Relaxed structures: amorphous Si71Al17Na12 oxide

A learned potential made each cell by melting and quenching, and DFT then relaxed it at 0 K.

A cell of the glass, with its volume free (Al6Na4O63Si26), relaxed in r2SCAN+rVV10:
99
Lattice="11.4997 0 0 0 11.4997 0 0 0 11.4997" pbc="T T T"
O 1.124 0.424 0.117
O 6.41 6.876 0.319
O 2.371 4.196 0.374
Si 10.294 6.155 0.374
O 10.733 7.838 0.402
O 6.919 10.078 0.821
O 3.916 6.281 1.056
O 8.715 0.662 1.256
Si 5.252 7.073 1.413
Si 2.789 5.194 1.536
O 4.592 11.222 1.49
O 4.862 8.628 1.578
Si 0.988 11.466 1.62
Na 6.861 2.113 1.761
O 0.918 9.858 1.836
Si 5.643 10.018 1.769
O 10.185 5.619 1.864
Al 11.116 8.758 1.945
O 1.535 5.899 2.234
O 11.112 0.571 2.342
O 2.22 0.653 2.438
O 9.714 9.799 2.391
Si 9.638 11.457 2.416
Si 3.786 0.564 2.627
O 4.57 2.024 2.583
O 3.576 4.475 2.765
O 5.904 6.597 2.826
Al 11.496 5.738 2.963
O 11.293 7.556 3.302
O 6.248 10.23 3.267
O 8.261 7.925 3.466
Si 4.195 3.259 3.567
Si 7.188 6.818 3.838
O 7.755 2.619 3.904
O 8.884 11.477 3.896
O 7.758 5.307 4.054
O 4.074 11.421 4.083
O 5.5 3.944 4.243
Al 8.902 9.466 4.165
O 11.289 4.848 4.447
Na 4.319 6.163 4.523
Si 7.091 3.924 4.59
Si 5.51 10.89 4.6
O 3.151 2.725 4.671
Al 8.018 1.181 4.937
Si 11.207 7.859 4.928
O 10.491 9.273 5.051
O 6.438 0.529 5.196
O 6.367 7.253 5.207
O 1.212 7.465 5.503
O 7.891 9.421 5.649
O 5.232 9.636 5.584
O 2.595 5.046 5.667
O 10.172 6.805 5.691
Si 10.732 5.258 5.889
Si 6.493 8.696 5.982
Si 2.872 3.448 6.09
O 7.227 3.885 6.21
O 8.774 1.787 6.395
Si 1.769 6.237 6.459
O 9.737 4.299 6.698
O 4.273 3.378 6.912
O 1.7 2.769 6.951
Si 8.512 3.248 6.993
O 0.432 5.497 7.001
Na 9.479 8.654 7.291
O 2.833 6.786 7.514
O 6.354 8.388 7.529
Si 4.384 3.367 8.542
Si 1.611 2.4 8.586
O 8.287 3.366 8.61
O 0.906 0.997 8.848
O 4.266 4.938 8.939
Na 10.539 5.429 8.888
Si 3.431 6.345 8.99
Si 6.011 8.008 9.035
O 3.193 2.429 9.083
O 5.785 2.75 9.077
O 10.4 7.727 9.135
O 0.921 3.663 9.302
O 7.11 6.85 9.338
O 4.514 7.506 9.317
Si 7.157 3.224 9.777
O 6.259 9.328 9.923
O 2.21 6.2 9.974
Al 0.106 0.287 10.23
O 11.028 10.109 10.308
O 7.947 11.337 10.304
Si 10.293 8.698 10.362
O 10.176 1.271 10.547
O 6.833 4.579 10.587
Al 1.391 4.767 10.555
Si 7.322 6.102 10.747
O 8.719 8.906 10.808
Si 7.468 9.892 10.818
O 7.699 2.266 10.986
O 11.329 5.369 10.995
Si 8.744 1 11.109
O 8.863 6.072 11.143

A cell of the glass, with its volume free (Al6Na4O63Si26), relaxed in r2SCAN+rVV10:
99
Lattice="11.2891 0 0 0 11.2891 0 0 0 11.2891" pbc="T T T"
O 0.794 1.759 0.121
Al 5.605 2.495 0.229
O 11.216 4.368 0.247
Al 8.394 10.182 0.391
O 9.526 0.206 0.552
Si 4.736 6.63 0.649
Si 2.117 7.676 0.911
O 9.216 8.648 0.932
Na 4.733 10.223 0.859
O 2.487 10.902 0.931
O 8.521 4.796 0.998
O 3.735 7.819 1.145
O 1.806 6.108 1.199
O 6.997 10.413 1.416
Si 0.414 5.307 1.499
O 4.982 3.189 1.644
O 10.683 6.467 1.811
O 5.218 5.804 1.932
O 1.349 8.711 1.891
Si 10.091 0.525 2.017
O 10.227 2.116 2.213
Si 1.622 10.299 2.159
Al 9.63 7.705 2.418
O 0.218 11.085 2.351
Si 8.367 5.001 2.612
O 0.622 4.201 2.707
Si 5.42 4.355 2.654
Si 7.455 10.556 2.954
O 8.922 11.249 3.043
O 6.985 4.288 3.075
O 8.438 6.541 3.067
Si 10.755 3.205 3.272
O 2.553 10.397 3.479
O 9.482 4.197 3.561
O 10.273 8.714 3.72
O 7.491 9.081 3.674
O 6.337 0.096 3.775
O 4.571 4.227 4.005
O 11.271 2.358 4.559
Si 10.39 9.442 5.141
Si 2.784 10.671 5.051
O 10.837 11.021 5.218
Si 7.553 8.822 5.284
Si 5.855 11.173 5.304
Na 9.087 5.728 5.434
O 4.272 11.186 5.356
O 1.9 0.664 5.475
Si 0.354 1.104 5.53
Si 4.485 4.472 5.59
O 7.406 7.355 5.849
O 2.544 9.276 5.845
O 2.894 4.488 5.904
O 8.926 9.458 5.872
O 6.363 9.751 5.938
O 5.136 5.828 6.102
O 0.065 8.536 6.097
O 6.556 1.03 6.181
O 5.162 3.238 6.411
Si 1.539 8.361 6.744
O 1.902 6.776 6.81
O 0.134 1.704 7.029
Al 6.494 6.379 6.981
Si 5.987 2.132 7.207
O 9.67 3.58 7.24
Si 2.212 5.224 7.157
O 7.701 5.176 7.321
O 0.84 4.394 7.42
Si 11.153 3.148 7.726
O 7.254 2.694 8.034
Si 8.319 3.927 8.083
O 5.015 1.301 8.213
O 1.612 8.957 8.23
Na 7.004 9.436 8.273
O 3.234 5.063 8.429
O 6.175 7.147 8.532
O 11.169 2.826 9.308
O 2.772 0.969 9.598
Si 4.256 1.486 9.617
O 8.812 4.092 9.623
O 10.796 8.139 9.623
Na 10.121 0.531 9.702
Si 0.884 8.935 9.677
Si 3.453 4.487 9.922
O 4.493 3.155 10.021
Si 6.761 6.671 9.969
O 8.326 6.907 10.043
O 8.388 9.73 10.012
O 0.662 10.469 10.145
O 2.087 3.837 10.382
O 6.589 5.086 10.387
Al 9.302 8.238 10.428
Si 0.652 3.186 10.708
O 1.888 8.114 10.667
Al 1.706 0.385 10.852
O 5.09 0.933 10.898
Si 7.861 4.183 10.938
O 3.995 5.651 10.868
O 5.914 7.438 11.156
O 7.269 2.73 11.261

A cell of the glass, with its volume free (Al7Na5O65Si26), relaxed in r2SCAN+rVV10:
103
Lattice="11.1843 0 0 0 11.1843 0 0 0 11.1843" pbc="T T T"
O 8.4 3.674 0.109
O 7.444 7.508 0.139
O 0.849 8.968 0.127
O 9.605 6.08 0.212
Na 6.235 5.089 0.299
Al 1.319 3.051 0.372
Si 6.62 8.934 0.371
O 11.022 3.987 0.738
O 4.91 3.052 0.855
Al 4.272 7.152 1.031
O 5.218 8.585 0.972
O 8.665 1.205 1.111
Na 0.797 6.226 1.107
O 7.429 9.973 1.311
O 10.02 10.176 1.276
O 2.01 1.943 1.497
O 2.68 7.504 1.496
Al 1.766 8.916 1.79
O 2.541 10.454 1.817
Si 8.642 10.913 1.761
O 5.057 5.994 2.116
Si 2.695 0.765 2.343
Si 4.862 2.775 2.454
O 4.258 1.295 2.628
O 0.579 8.256 2.908
O 6.38 3.112 2.954
O 3.912 3.917 3.322
O 8.632 11.133 3.345
Si 4.598 5.489 3.545
O 2.025 0.729 3.832
O 1.438 3.27 4.117
O 10.698 1.223 4.327
Si 6.959 3.949 4.275
O 8.389 4.635 4.258
O 3.529 6.478 4.295
O 9.92 6.915 4.296
Si 10.956 8.156 4.303
Si 1.005 1.762 4.511
O 5.823 5.111 4.516
Si 9.733 11.123 4.526
O 10.349 9.648 4.581
Na 1.182 5.561 4.706
Al 3.02 3.202 4.998
O 5.467 7.857 5.245
Al 8.947 5.905 5.339
O 4.344 2.182 5.4
O 6.926 2.873 5.47
Si 3.908 7.586 5.502
O 0.684 7.776 5.608
O 3.078 8.926 5.636
O 7.587 9.273 5.671
O 6.256 0.371 5.753
O 8.98 0.237 5.937
Si 5.767 1.885 6.033
O 1.577 1.885 6.075
O 2.864 4.503 6.109
O 7.657 6.703 6.175
Si 6.745 7.985 6.219
Si 7.547 10.763 6.279
Al 1.586 8.967 6.543
O 0.939 10.583 6.467
O 9.744 5.331 6.884
O 3.649 6.806 6.923
Si 1.316 0.752 7.223
Si 3.7 5.228 7.271
O 5.249 4.774 7.36
O 5.861 2.201 7.635
O 6.223 8.387 7.73
Na 10.157 9.968 7.743
O 7.528 10.626 7.907
O 11.117 1.194 7.975
Na 0.664 6.254 8.002
O 2.579 0.659 8.216
Si 6.102 3.701 8.2
O 1.176 8.567 8.203
O 7.647 4.17 8.254
Si 8.963 5.125 8.281
O 4.917 10.648 8.343
Si 6.263 9.792 8.549
O 2.947 4.971 8.67
O 8.533 6.543 9.034
Si 3.641 11.136 9.229
O 10.046 4.505 9.379
Si 10.782 1.231 9.555
O 5.451 3.617 9.694
O 9.248 1.73 9.777
Al 1.87 8.541 9.796
O 3.029 9.84 9.941
O 10.73 10.812 9.942
O 1.82 6.793 10.079
O 6.586 9.615 10.096
O 4.161 1.169 10.226
Si 2.902 5.574 10.2
O 0.716 2.03 10.302
O 9.647 8.546 10.323
Si 8.795 7.181 10.502
Si 5.238 2.293 10.634
O 6.725 1.639 10.678
O 4.302 6.206 10.712
Si 8.246 2.056 11.001
Si 9.821 4.489 11.017
Si 10.59 9.657 11.051
O 2.348 4.406 11.156

A cell of the glass, with its volume free (Al6Na4O63Si26), relaxed in r2SCAN+rVV10:
99
Lattice="11.002 0 0 0 11.002 0 0 0 11.002" pbc="T T T"
Si 9.949 7.256 0.008
O 2.214 5.695 0.102
O 9.304 5.807 0.059
O 3.214 8.102 0.125
Al 5.34 0.663 0.183
O 10.206 1.796 0.238
O 5.354 9.768 0.171
O 1.499 0.457 0.54
O 0.472 7.429 0.54
Si 2.355 1.87 0.845
O 3.852 1.248 0.878
O 4.545 4.772 0.873
O 5.593 7.269 0.854
Si 4.577 8.527 0.853
O 8.917 8.063 0.964
Si 8.808 9.665 0.982
O 10.369 10.125 0.963
O 9.058 3.612 1.149
O 6.483 1.044 1.425
Si 8.725 5.205 1.441
O 7.114 5.243 1.49
Si 5.617 5.784 1.531
Si 0.794 10.473 1.62
Al 10.488 2.494 1.874
O 1.751 9.194 1.872
O 1.308 2.522 1.95
O 7.913 10.017 2.308
O 4.261 8.954 2.426
Si 7.361 0.545 2.635
O 9.519 5.88 2.625
O 8.775 1.397 2.779
Si 2.751 8.645 3.021
O 5.273 6.116 3.088
O 0.478 10.986 3.146
O 2.744 7.019 3.224
Na 6.561 8.289 3.388
O 10.2 3.231 3.474
Na 1.196 4.179 3.768
Al 9.951 6.939 3.939
O 10.829 8.479 3.881
Si 3.954 6.238 4.033
O 6.648 0.557 4.1
Si 9.017 2.361 4.132
O 3.474 4.711 4.297
Si 0.611 9.802 4.301
O 2.259 9.445 4.354
O 7.538 2.923 4.574
O 8.406 7.473 4.551
O 4.958 2.462 4.801
O 10.903 5.822 4.914
Si 6.433 1.814 5.177
Si 3.87 3.508 5.346
O 4.316 7.126 5.291
O 9.522 1.525 5.374
O 2.404 2.793 5.587
O 6.424 8.597 5.747
O 0.341 10.453 5.764
Si 8.003 8.224 5.905
O 8.969 9.5 6.168
Si 0.051 5.689 6.495
Si 5.066 7.949 6.521
Na 2.692 10.377 6.584
O 6.541 1.382 6.713
O 4.407 4.208 6.702
O 1.356 4.8 6.878
Si 10.168 10.258 6.907
Al 9.62 2.014 7.015
Si 1.629 3.191 7.013
O 0.227 7.193 7.063
O 9.762 5.036 7.206
O 8.218 7.315 7.212
O 4.192 9.033 7.204
O 0.276 2.435 7.278
O 5.678 6.745 7.466
O 8.264 3.018 7.617
O 9.555 0.457 7.783
O 2.76 2.849 8.124
O 0.084 9.534 8.085
Si 4.179 3.69 8.238
Si 8.783 4.411 8.322
Si 7.066 6.903 8.285
Al 6.752 1.839 8.497
Si 0.231 7.967 8.455
O 5.389 2.867 8.806
O 7.602 5.431 8.794
O 1.603 7.626 9.228
O 3.876 4.895 9.292
O 6.873 8.127 9.318
O 9.981 7.671 9.445
O 6.031 0.382 9.477
O 9.705 3.848 9.549
Na 10.428 0.088 9.831
Al 6.668 9.752 9.853
O 7.768 2.192 10.01
Si 9.084 2.797 10.635
O 8.184 10.195 10.622
Si 3.335 4.584 10.781
Si 1.897 7.229 10.769
O 2.602 3.15 10.854

A cell of the glass, with its volume free (Al6Na4O63Si26), relaxed in r2SCAN+rVV10:
99
Lattice="11.3312 0 0 0 11.3312 0 0 0 11.3312" pbc="T T T"
O 10.407 8.082 0.047
O 7.923 7.295 0.073
O 6.202 9.765 0.364
O 4.549 1.408 0.466
O 3.913 6.797 0.593
Si 10.821 2.738 0.727
Si 0.801 11.319 0.714
O 0.623 1.59 0.793
O 9.906 5.698 0.814
O 9.322 2.319 1.207
O 3.702 9.464 1.493
O 6.861 1.961 1.609
O 0.107 3.887 1.67
Si 5.294 9.734 1.691
Si 5.351 1.369 1.881
Si 10.913 5.376 2.026
Al 3.922 7.797 2.021
Na 7.201 6.764 2.2
O 0.939 6.191 2.275
O 0.765 10.895 2.254
Si 8.17 2.54 2.358
O 5.513 11.179 2.42
O 5.591 8.316 2.529
O 7.961 4.117 2.804
Na 1.78 2.387 2.911
O 4.789 2.25 3.182
O 0.759 8.559 3.189
O 10.02 5.593 3.357
O 3.045 7.224 3.425
Si 1.43 7.145 3.491
Si 0.454 10.072 3.622
O 8.594 1.722 3.676
O 11.238 2.232 3.897
Si 8.758 4.866 4.064
O 10.315 10.161 4.24
Si 9.861 2.274 4.612
O 3.065 1.295 4.697
O 7.798 6.009 4.702
O 1.552 10.524 4.731
Si 4.633 1.785 4.774
O 0.918 6.628 4.936
O 5.792 0.71 5.08
O 9.285 3.762 5.088
Na 4.194 7.477 5.467
Al 9.324 9.776 5.601
Si 2.22 0.308 5.666
O 7.898 10.668 5.756
O 8.845 8.139 5.9
O 9.824 1.44 6.002
O 4.691 2.786 6.047
Si 7.856 6.885 6.142
Si 6.769 0.27 6.316
Si 0.985 6.96 6.516
O 1.112 1.086 6.552
O 6.316 7.129 6.611
O 3.273 10.986 6.68
O 0.705 8.549 6.768
Si 10.913 0.903 7.007
O 2.464 6.628 7
O 10.605 10.581 7.03
O 7.393 1.488 7.187
O 8.552 5.906 7.234
O 11.183 6.228 7.371
O 5.799 10.893 7.411
O 4.3 8.756 7.492
Si 4.557 3.083 7.681
O 3.594 4.32 7.749
Si 4.343 10.329 7.671
Si 0.232 9.535 7.926
O 10.183 4.05 8.122
Si 9.876 5.637 8.096
Al 5.567 7.692 8.134
O 6.07 3.403 8.269
Al 3.03 5.754 8.378
O 10.697 1.484 8.495
Si 7.049 2.15 8.625
O 3.991 1.912 8.653
O 1.469 10.24 8.699
O 10.575 9.001 9.047
Si 10.001 2.82 9.117
O 6.661 8.442 9.139
O 4.416 6.711 9.16
O 3.957 10.742 9.32
O 8.43 2.559 9.38
O 9.647 6.205 9.593
O 6.369 1.153 9.705
O 2.213 5.983 9.91
Si 2.539 10.071 9.927
Al 4.666 1.086 10.042
O 2.762 8.542 10.268
O 10.702 3.168 10.518
Si 3.335 7.014 10.453
Si 10.12 9.442 10.551
O 8.602 9.894 10.559
Al 7.229 8.793 10.676
Si 9.429 6.802 11.078
O 10.937 10.679 11.18
O 2.134 11.021 11.163
Na 7.865 0.549 11.267

A cell of the glass, with its volume free (Al7Na5O65Si26), relaxed in r2SCAN+rVV10:
103
Lattice="11.4905 0 0 0 11.4905 0 0 0 11.4905" pbc="T T T"
Si 4.021 2.93 0.128
O 8.032 11.069 0.068
Si 6.58 7.324 0.157
O 10.779 2.574 0.388
O 1.846 8.307 0.489
O 1.582 10.951 0.574
O 7.605 6.233 0.742
O 4.158 1.465 0.788
O 4.556 4.064 1.226
O 5.635 8.13 1.202
Si 2.077 9.635 1.416
O 0.482 4.387 1.487
O 3.67 9.845 1.633
Si 10.623 3.491 1.724
O 9.239 4.369 1.78
Al 7.917 10.852 1.818
O 6.055 10.924 1.916
Si 5.199 9.476 1.974
Si 8.084 5.454 2.07
O 8.153 9.155 2.09
Al 4.953 0.914 2.23
Na 2.504 4.935 2.343
O 6.024 2.251 2.547
Si 5.507 3.76 2.533
O 8.972 0.418 2.658
O 6.764 4.773 2.711
O 1.318 9.465 2.826
O 10.666 2.531 3.033
O 8.651 6.604 3.073
Si 8.812 8.225 3.199
O 10.387 8.544 3.265
O 5.367 9.134 3.519
O 3.972 0.498 3.603
Si 9.672 1.43 3.694
O 4.395 4.119 3.667
Si 0.328 8.792 3.928
O 3.423 7.519 4.234
O 8.507 2.318 4.372
O 0.851 7.334 4.436
O 8.1 8.61 4.599
Si 4.418 8.687 4.722
O 10.558 0.643 4.825
O 2.487 5.272 4.922
Si 3.335 0.017 4.984
O 1.748 0.4 5.063
Si 3.925 4.511 5.158
Si 2.24 6.874 5.162
O 0.18 9.788 5.2
O 3.498 9.903 5.225
O 6.068 2.08 5.384
Si 0.306 11.372 5.547
Si 7.604 2.51 5.684
O 5.526 8.112 5.737
Si 7.154 8.136 5.793
O 5.046 5.372 5.887
O 3.643 3.15 5.987
Na 9.568 5.367 5.975
O 7.641 4.061 6.156
O 4.064 0.65 6.296
O 7.627 6.701 6.33
Si 4.806 2.069 6.411
Al 6.581 5.332 6.653
O 2.322 7.338 6.675
O 7.339 9.394 6.826
O 8.282 1.69 6.886
O 0.112 0.049 7.173
Na 8.945 11.102 7.461
O 1.221 5.04 7.627
O 10.148 3.972 7.706
O 0.826 2.507 7.908
O 5.298 2.485 7.863
Al 2.206 6.393 8.136
Si 6.41 9.326 8.146
Al 8.99 2.682 8.173
Si 0.187 4.011 8.292
O 5.009 10.138 8.272
Si 0.073 1.153 8.392
O 6.235 5.143 8.435
O 6.042 7.778 8.482
Na 3.063 3.276 8.698
O 3.843 6.03 8.662
O 10.028 1.383 8.805
Al 6.142 3.373 9.112
Si 5.33 6.411 9.07
O 7.485 10.17 9.083
O 7.786 2.964 9.378
O 1.497 7.072 9.566
O 0.805 0.751 9.785
O 1.161 9.671 9.846
Si 4.317 10.147 9.754
O 0.226 4.172 9.875
O 3.228 11.323 9.939
O 3.571 8.728 10.032
O 4.912 3.223 10.31
Si 1.987 8.345 10.339
Si 1.684 11.09 10.44
O 5.602 6.501 10.657
Si 7.183 10.048 10.67
O 5.561 10.299 10.803
Na 9.002 1.618 10.926
O 7.467 8.474 10.935
O 2.462 3.22 11.248
Al 0.75 3.538 11.374
